Relaxed surfaces of Sr3Cu8Sn4 (P63mc)

Miller indices refer to the conventional cell with roughly a = 9.4 Å, c = 8.0 Å. A slab's termination, or an adsorbate's site, needn't be the most stable one. Unless it was free, the lattice is the bulk crystal's, which may come from another functional.

A (10-10) slab (32 Cu, 16 Sn and 12 Sr atoms), relaxed in r2SCAN:
60
Lattice="7.8598 0 0 0 9.299 0 0 0 31.1054" pbc="T T F"
Sr 3.924 2.075 7.743
Sr 3.924 7.224 7.743
Sn 1.395 0 8.764
Sn 2.319 4.65 8.861
Cu 6.637 0 9
Cu 5.086 4.65 9.24
Cu 7.7 4.65 9.892
Sn 6.351 2.395 10.071
Sn 6.351 6.904 10.071
Cu 1.358 2.426 10.212
Cu 1.358 6.873 10.212
Cu 3.759 3.237 10.83
Cu 3.759 6.062 10.83
Sr 3.937 0 11.069
Cu 1.774 4.65 11.49
Cu 5.722 4.65 11.594
Sr 0.001 0 11.929
Cu 7.707 3.292 12.285
Cu 7.707 6.007 12.285
Cu 5.319 2.416 12.789
Cu 5.319 6.883 12.789
Sn 2.309 2.336 12.875
Sn 2.309 6.963 12.875
Cu 3.755 4.65 13.104
Cu 1.385 4.65 14.085
Cu 2.626 0 14.206
Sn 5.34 0 14.181
Sn 6.269 4.65 14.194
Sr 7.858 1.977 15.354
Sr 7.858 7.322 15.354
Sr 3.928 2.672 15.751
Sr 3.928 6.627 15.751
Sn 2.339 0 16.911
Sn 1.41 4.65 16.924
Cu 6.556 4.65 16.899
Cu 5.315 0 17.02
Cu 7.685 0 18.001
Sn 6.239 2.314 18.231
Sn 6.239 6.985 18.231
Cu 1.389 2.233 18.316
Cu 1.389 7.066 18.316
Cu 3.777 1.357 18.82
Cu 3.777 7.942 18.82
Sr 3.931 4.65 19.176
Cu 1.792 0 19.512
Cu 5.704 0 19.615
Sr 0.007 4.65 20.036
Cu 7.689 1.412 20.275
Cu 7.689 7.887 20.275
Cu 5.288 2.224 20.893
Cu 5.288 7.075 20.893
Sn 2.421 2.254 21.034
Sn 2.421 7.045 21.034
Cu 3.77 0 21.213
Cu 1.156 0 21.866
Cu 2.707 4.65 22.106
Sn 6.249 0 22.244
Sn 5.325 4.65 22.341
Sr 7.854 2.574 23.362
Sr 7.854 6.725 23.362

A (10-11) slab (32 Cu, 16 Sn and 12 Sr atoms), relaxed in r2SCAN with the first 25 atoms held:
60
Lattice="9.299 0 0 4.6495 11.253 0 0 0 25.9244" pbc="T T F"
Sn 4.65 3.252 11.13
Cu 2.428 1.603 11.408
Cu 6.871 1.603 11.408
Sn 4.65 7.302 11.397
Sr 7.322 5.208 11.461
Sr 11.276 5.208 11.461
Sr 4.65 10.691 11.601
Cu 7.949 10.311 11.753
Cu 10.649 10.311 11.753
Sn 9.299 7.957 12.029
Cu 4.65 0.973 12.6
Cu 4.65 5.265 13.325
Cu 3.3 2.918 13.476
Cu 5.999 2.918 13.476
Sn 2.348 0.399 13.914
Sn 6.951 0.399 13.914
Sr 9.299 2.757 13.853
Sr 6.627 8.24 13.993
Sr 11.971 8.24 13.993
Cu 9.299 6.228 14.14
Cu 9.299 10.102 14.096
Sn 2.348 5.046 14.87
Sn 6.951 5.046 14.87
Cu 4.65 1.245 15.11
Cu 4.65 10.894 15.078
Cu 9.299 10.809 7.936
Cu 7.979 8.586 8.016
Cu 10.62 8.586 8.016
Sr 4.65 8.489 8.057
Sr 2.556 2.796 8.339
Sr 6.743 2.796 8.339
Sn 7.072 6.174 8.253
Sn 11.526 6.174 8.253
Cu 9.299 0.583 8.817
Cu 9.299 4.709 8.939
Sn 7.01 10.81 9.149
Sn 11.588 10.81 9.149
Cu 4.65 5.425 9.405
Cu 9.299 7.019 9.498
Cu 9.299 9.43 9.895
Cu 4.65 0.772 10.114
Sn 9.299 2.593 10.467
Cu 7.023 8.275 10.459
Cu 11.575 8.275 10.459
Cu 4.65 3.683 15.357
Cu 4.65 6.256 15.657
Cu 2.414 2.526 15.986
Cu 6.885 2.526 15.986
Sn 9.299 8.161 16.221
Cu 6.828 7.045 16.784
Cu 11.77 7.045 16.784
Sn 4.65 8.719 16.787
Sn 9.299 1.637 16.923
Cu 3.382 4.588 17.282
Cu 5.917 4.588 17.282
Sr 7.226 10.746 17.255
Sr 11.372 10.746 17.255
Sr 9.299 4.937 17.367
Sn 4.65 2.248 17.673
Cu 4.65 6.503 18.077

A (11-20) slab (48 Cu, 24 Sn and 18 Sr atoms), relaxed in r2SCAN:
90
Lattice="7.8598 0 0 0 16.1064 0 0 0 29.3012" pbc="T T F"
Sn 6.379 6.88 7.694
Sn 2.449 9.226 7.694
Sr 7.814 3.982 7.956
Sr 3.885 12.124 7.956
Cu 1.176 6.916 8.09
Cu 5.106 9.19 8.09
Cu 3.815 7.13 8.653
Cu 7.745 8.976 8.653
Sn 5.322 2.701 9.89
Sn 2.409 5.314 9.861
Sn 6.339 10.792 9.861
Sn 1.392 13.405 9.89
Sr 7.846 0.323 9.965
Cu 5.317 5.45 9.979
Cu 1.387 10.656 9.979
Sr 3.916 15.783 9.965
Cu 2.663 2.709 10.127
Cu 5.747 7.999 10.089
Cu 1.817 8.108 10.089
Cu 6.593 13.397 10.127
Cu 7.723 6.483 10.16
Cu 3.793 9.623 10.16
Cu 3.771 7.234 11.363
Cu 7.701 8.873 11.363
Sr 7.85 3.795 11.919
Sr 3.92 12.311 11.919
Cu 1.417 6.759 12.235
Cu 5.347 9.348 12.235
Sn 2.297 1.297 12.358
Cu 5.299 1.303 12.403
Sn 6.243 6.699 12.36
Sn 2.314 9.408 12.36
Cu 1.369 14.804 12.403
Sn 6.227 14.81 12.358
Sr 3.925 4.216 12.679
Sr 7.855 11.89 12.679
Cu 7.681 0.79 13.287
Cu 3.751 15.317 13.287
Cu 5.69 0.022 14.651
Cu 3.754 1.549 14.651
Cu 1.337 2.556 14.651
Sn 6.246 2.662 14.651
Cu 6.549 5.346 14.651
Sn 1.402 5.353 14.651
Sr 3.922 7.648 14.651
Sr 7.852 8.458 14.651
Cu 2.619 10.761 14.651
Sn 5.331 10.753 14.651
Sn 2.316 13.445 14.651
Cu 5.267 13.551 14.651
Cu 7.684 14.558 14.651
Cu 1.76 16.085 14.651
Cu 7.681 0.79 16.014
Cu 3.751 15.317 16.014
Sr 3.925 4.216 16.622
Sr 7.855 11.89 16.622
Sn 2.297 1.297 16.943
Cu 5.299 1.303 16.898
Sn 6.243 6.699 16.941
Sn 2.314 9.408 16.941
Cu 1.369 14.804 16.898
Sn 6.227 14.81 16.943
Cu 1.417 6.759 17.066
Cu 5.347 9.348 17.066
Sr 7.85 3.795 17.382
Sr 3.92 12.311 17.382
Cu 3.771 7.234 17.938
Cu 7.701 8.873 17.938
Cu 7.723 6.483 19.141
Cu 3.793 9.623 19.141
Cu 2.663 2.709 19.174
Cu 5.747 7.999 19.212
Cu 1.817 8.108 19.212
Cu 6.593 13.397 19.174
Sr 7.846 0.323 19.336
Cu 5.317 5.45 19.322
Cu 1.387 10.656 19.322
Sr 3.916 15.783 19.336
Sn 5.322 2.701 19.411
Sn 2.409 5.314 19.44
Sn 6.339 10.792 19.44
Sn 1.392 13.405 19.411
Cu 3.815 7.13 20.649
Cu 7.745 8.976 20.649
Cu 1.176 6.916 21.211
Cu 5.106 9.19 21.211
Sr 7.814 3.982 21.345
Sr 3.885 12.124 21.345
Sn 6.379 6.88 21.607
Sn 2.449 9.226 21.607

A (11-22) slab (64 Cu, 32 Sn and 24 Sr atoms), relaxed in r2SCAN with the first 44 atoms held:
120
Lattice="12.1757 0 0 0 16.1064 0 0 0 27.854" pbc="T T F"
Cu 6.8 1.283 11.908
Cu 0.712 6.771 11.908
Cu 6.642 9.336 12.041
Cu 0.554 14.824 12.041
Cu 3.957 9.612 12.306
Cu 10.045 14.548 12.306
Sr 10.146 8.454 12.426
Sr 4.059 15.705 12.426
Sn 1.23 1.329 12.717
Sn 7.317 6.725 12.717
Sn 1.266 9.382 12.687
Sn 7.354 14.778 12.687
Cu 9.014 0.779 13.178
Cu 2.926 7.274 13.178
Cu 11.033 2.565 13.475
Sn 4.973 2.684 13.508
Sn 11.061 5.369 13.508
Cu 4.945 5.488 13.475
Sr 8.636 11.879 13.703
Sr 2.548 12.28 13.703
Cu 11.3 0 13.791
Cu 5.212 8.053 13.791
Sr 8.106 3.826 14.151
Sr 2.018 4.227 14.151
Sn 5.56 10.71 14.203
Sn 11.648 13.449 14.203
Cu 7.525 8.833 14.436
Cu 11.844 10.738 14.435
Cu 5.756 13.422 14.435
Cu 1.437 15.327 14.436
Cu 3.249 9.336 14.91
Cu 9.336 14.824 14.91
Cu 3.091 1.283 15.043
Cu 9.179 6.771 15.043
Cu 0.406 1.559 15.308
Cu 6.494 6.494 15.308
Sr 6.595 0.401 15.428
Sr 0.507 7.652 15.428
Sn 9.891 1.329 15.688
Sn 3.803 6.725 15.688
Sn 9.854 9.382 15.719
Sn 3.766 14.778 15.719
Cu 5.463 8.833 16.179
Cu 11.551 15.327 16.179
Sr 3.51 11.916 7.692
Sr 9.598 12.244 7.692
Sn 0.411 10.561 8.118
Sn 6.499 13.598 8.118
Cu 2.355 8.908 8.578
Cu 8.443 15.251 8.578
Cu 6.586 11.027 8.681
Cu 0.498 13.133 8.681
Cu 10.004 1.122 9.248
Cu 3.917 6.932 9.248
Sr 1.602 0.295 9.329
Sr 7.69 7.758 9.329
Cu 10.414 9.482 9.33
Cu 4.326 14.678 9.33
Cu 7.453 1.425 9.419
Cu 1.365 6.629 9.419
Sn 4.852 1.234 9.577
Sn 10.94 6.819 9.577
Sn 4.778 9.364 9.624
Sn 10.866 14.795 9.624
Cu 0.393 8.847 10.175
Cu 6.48 15.312 10.175
Cu 2.399 10.67 10.541
Sn 8.451 10.765 10.482
Sn 2.363 13.394 10.482
Cu 8.486 13.49 10.541
Sr 0.002 3.881 10.575
Sr 6.09 4.172 10.575
Cu 2.636 8.118 10.878
Cu 8.724 16.042 10.878
Sn 9.133 2.708 11.144
Sn 3.045 5.345 11.144
Sr 11.603 11.872 11.209
Sr 5.515 12.288 11.209
Cu 11.111 0.789 11.434
Cu 3.239 2.621 11.396
Cu 9.327 5.432 11.396
Cu 5.023 7.264 11.434
Cu 7.477 10.601 16.47
Cu 1.39 13.558 16.47
Sr 5.137 3.798 16.604
Sr 11.225 4.255 16.604
Sn 1.475 10.727 16.587
Sn 7.563 13.432 16.587
Cu 1.627 0.041 16.734
Cu 7.715 8.012 16.734
Sn 2.012 2.749 17.205
Sn 8.099 5.304 17.205
Cu 4.005 0.833 17.339
Cu 10.093 7.221 17.339
Sr 4.614 11.926 17.348
Sr 10.702 12.234 17.348
Cu 8.302 2.637 17.42
Cu 2.214 5.416 17.42
Cu 11.668 9.185 17.816
Cu 5.58 14.975 17.816
Cu 11.899 1.371 17.916
Cu 5.811 6.682 17.916
Cu 9.025 9.46 18.245
Cu 2.937 14.699 18.245
Sn 6.304 1.339 18.745
Sn 0.216 6.715 18.745
Sr 3.066 8.366 18.651
Sn 6.392 9.292 18.731
Sn 0.304 14.867 18.731
Sr 9.153 15.794 18.651
Cu 2.001 0.818 19.056
Cu 8.089 7.235 19.056
Cu 3.944 2.584 19.176
Cu 10.032 5.47 19.176
Sn 10.14 2.826 19.441
Sn 4.052 5.227 19.441
Cu 4.247 0.083 19.643
Cu 10.335 7.97 19.643
Sr 1.041 3.853 20.207
Sr 7.129 4.2 20.207

A (21-30) slab (64 Cu, 32 Sn and 24 Sr atoms), relaxed in r2SCAN with the first 59 atoms held:
120
Lattice="7.8598 0 0 0 24.603 0 0 0 29.7828" pbc="T T F"
Cu 3.771 17.063 11.914
Cu 7.701 2.268 12.012
Sr 3.928 9.272 12.038
Cu 3.771 0.737 12.306
Sr 7.858 21.836 12.342
Sn 2.324 19.313 12.449
Cu 5.302 19.253 12.38
Sn 1.415 7.029 12.47
Cu 6.558 7.029 12.47
Cu 1.372 16.734 12.865
Cu 1.372 4.276 13
Sn 6.254 4.367 12.982
Sn 6.254 16.704 12.951
Cu 3.771 3.288 13.19
Sr 7.858 13.796 13.181
Cu 1.785 1.757 13.484
Cu 5.715 1.757 13.484
Cu 7.701 0.227 13.779
Sr 3.928 14.321 13.788
Sn 2.324 11.414 14.018
Sn 2.324 23.751 13.987
Cu 5.302 23.841 13.969
Cu 5.302 11.384 14.104
Sn 6.254 8.805 14.52
Cu 2.628 21.088 14.499
Sn 5.345 21.088 14.499
Sr 3.928 6.282 14.627
Cu 1.372 8.865 14.589
Cu 7.701 2.778 14.663
Sr 7.858 18.846 14.931
Cu 3.771 1.247 14.957
Cu 7.701 11.054 15.055
Sr 3.928 18.058 15.082
Cu 3.771 9.524 15.35
Cu 5.302 3.437 15.424
Sr 7.858 6.019 15.385
Sn 2.324 3.497 15.493
Sn 1.415 15.816 15.514
Cu 6.558 15.816 15.514
Cu 1.372 0.918 15.908
Sn 6.254 0.888 15.995
Cu 1.372 13.063 16.044
Sn 6.254 13.153 16.026
Cu 3.771 12.075 16.234
Sr 7.858 22.583 16.225
Cu 1.785 10.544 16.528
Cu 5.715 10.544 16.528
Cu 7.701 9.013 16.823
Sr 3.928 23.108 16.831
Sn 2.324 7.935 17.03
Cu 5.302 8.025 17.013
Sn 2.324 20.201 17.061
Cu 5.302 20.171 17.148
Cu 2.628 5.272 17.543
Sn 5.345 5.272 17.543
Sn 6.254 17.591 17.564
Cu 1.372 17.652 17.633
Cu 7.701 11.565 17.707
Sr 3.928 15.069 17.671
Sr 3.851 21.18 7.629
Sn 2.445 18.28 7.911
Cu 5.105 18.331 8.306
Sn 5.442 3.499 8.408
Sn 6.372 15.982 8.373
Sr 0.034 1.249 8.735
Cu 2.967 3.408 8.719
Cu 1.171 16.089 8.746
Cu 7.739 18.227 8.901
Sr 3.997 0.488 8.972
Sr 7.786 13.192 9.224
Cu 3.812 16.413 9.265
Sn 1.402 22.829 9.32
Cu 6.607 22.862 9.546
Sn 6.34 20.252 9.737
Cu 1.376 20.125 9.892
Sr 7.856 5.087 10.102
Cu 3.788 19.155 10.245
Cu 1.81 17.632 10.474
Cu 5.743 17.553 10.494
Sr 4.004 5.518 10.716
Sn 2.412 14.859 10.805
Cu 5.302 15.026 10.903
Cu 7.722 16.055 10.857
Sn 2.294 2.605 11.01
Cu 5.282 2.593 11.082
Sn 5.324 12.286 11.39
Cu 1.389 0.049 11.513
Sn 6.266 0.053 11.471
Sr 3.927 22.111 11.529
Cu 2.662 12.355 11.573
Cu 7.693 18.646 11.585
Sr 7.838 9.99 11.881
Sr 0.024 2.963 18.009
Sr 3.93 2.314 18.136
Cu 3.776 9.899 18.073
Cu 7.712 19.915 18.114
Cu 5.137 12.054 18.303
Cu 3.756 18.383 18.334
Cu 6.608 24.574 18.436
Sn 2.444 12.184 18.616
Cu 1.195 9.79 18.736
Sr 0.018 14.682 18.702
Sn 1.412 24.599 18.656
Sn 6.312 9.774 19.103
Cu 3.762 20.907 19.185
Cu 1.397 21.904 19.15
Sr 7.826 6.894 19.277
Sn 6.353 22.128 19.27
Cu 1.801 19.379 19.538
Cu 5.76 19.448 19.49
Cu 7.715 17.74 19.735
Cu 5.16 17.096 19.94
Sn 2.412 16.744 20.172
Cu 7.736 20.529 20.781
Sr 3.835 23.73 20.857
Cu 3.785 18.758 21.145
Cu 5.087 20.864 21.304
Cu 1.141 18.578 21.697
Sn 2.404 20.94 21.707
Sn 6.383 18.498 21.954
